Relaxed crystal structures

NaGeO(AsO4) (C2/c), relaxed in r2SCAN:
{"group": "C2/c", "cell": {"a": 6.571, "b": 8.674, "c": 6.772, "beta": 113.41}, "sites": [["Na", "4e", 0, 0.6715, 0.25], ["Ge", "4a", 0, 0, 0], ["As", "4e", 0, 0.3153, 0.25], ["O", "4e", 0, 0.0684, 0.75], ["O", "8f", 0.6909, 0.0665, 0.9259], ["O", "8f", 0.8924, 0.2045, 0.3905]]}

NaCoGeO4 (P-6), relaxed in r2SCAN:
{"group": "P-6", "cell": {"a": 8.868, "c": 2.868}, "sites": [["Na", "1a", 0, 0, 0], ["Na", "1e", "2/3", "1/3", 0], ["Na", "1d", "1/3", "2/3", 0.5], ["Co", "3j", 0.9915, 0.3552, 0], ["Ge", "3k", 0.0137, 0.6591, 0.5], ["O", "3j", 0.1239, 0.6026, 0], ["O", "3k", 0.8842, 0.4067, 0.5], ["O", "3j", 0.3084, 0.2012, 0], ["O", "3k", 0.6975, 0.8046, 0.5]]}

NaCoGeO4 (P-6), no spin, relaxed in r2SCAN:
{"group": "P-6", "cell": {"a": 8.868, "c": 2.868}, "sites": [["Na", "1a", 0, 0, 0], ["Na", "1c", "1/3", "2/3", 0], ["Na", "1f", "2/3", "1/3", 0.5], ["Co", "3j", 0.0085, 0.3637, 0], ["Ge", "3k", 0.3546, 0.3409, 0.5], ["O", "3j", 0.1072, 0.7989, 0], ["O", "3j", 0.5213, 0.3974, 0], ["O", "3k", 0.1158, 0.5225, 0.5], ["O", "3k", 0.3025, 0.1072, 0.5]]}

NaRhGeO4 (P-6), relaxed in r2SCAN:
{"group": "P-6", "cell": {"a": 9.106, "c": 2.954}, "sites": [["Na", "1a", 0, 0, 0], ["Na", "1e", "2/3", "1/3", 0], ["Na", "1d", "1/3", "2/3", 0.5], ["Rh", "3j", 0.9905, 0.3582, 0], ["Ge", "3k", 0.0167, 0.6679, 0.5], ["O", "3j", 0.1284, 0.6162, 0], ["O", "3k", 0.8836, 0.4236, 0.5], ["O", "3j", 0.3027, 0.2022, 0], ["O", "3k", 0.7104, 0.8147, 0.5]]}

NaRhGeO4 (P-6), relaxed in r2SCANh:
{"group": "P-6", "cell": {"a": 9.072, "c": 2.941}, "sites": [["Na", "1a", 0, 0, 0], ["Na", "1e", "2/3", "1/3", 0], ["Na", "1d", "1/3", "2/3", 0.5], ["Rh", "3j", 0.9903, 0.3579, 0], ["Ge", "3k", 0.0167, 0.6676, 0.5], ["O", "3j", 0.1278, 0.6157, 0], ["O", "3k", 0.8837, 0.424, 0.5], ["O", "3j", 0.303, 0.2025, 0], ["O", "3k", 0.7091, 0.8143, 0.5]]}

NaGeO(AsO4) (C2/c), relaxed in r2SCANh:
{"group": "C2/c", "cell": {"a": 6.544, "b": 8.643, "c": 6.753, "beta": 113.37}, "sites": [["Na", "4e", 0, 0.6718, 0.25], ["Ge", "4a", 0, 0, 0], ["As", "4e", 0, 0.3152, 0.25], ["O", "4e", 0, 0.0676, 0.75], ["O", "8f", 0.6911, 0.0669, 0.9253], ["O", "8f", 0.893, 0.2043, 0.3904]]}

NaRhGeO4 (Pmc21), relaxed in r2SCAN:
{"group": "Pmc2_1", "cell": {"a": 2.947, "b": 10.693, "c": 8.957}, "sites": [["Na", "2a", 0, 0.4081, 0.756], ["Na", "2b", 0.5, 0.0904, 0.2317], ["Rh", "2a", 0, 0.8462, 0.4152], ["Rh", "2a", 0, 0.3576, 0.4375], ["Ge", "2b", 0.5, 0.6448, 0.5848], ["Ge", "2b", 0.5, 0.1302, 0.5505], ["O", "2a", 0, 0.9048, 0.1847], ["O", "2a", 0, 0.2345, 0.1168], ["O", "2a", 0, 0.5407, 0.5286], ["O", "2a", 0, 0.1711, 0.4132], ["O", "2b", 0.5, 0.5919, 0.7838], ["O", "2b", 0.5, 0.2803, 0.8897], ["O", "2b", 0.5, 0.9713, 0.466], ["O", "2b", 0.5, 0.308, 0.5784]]}
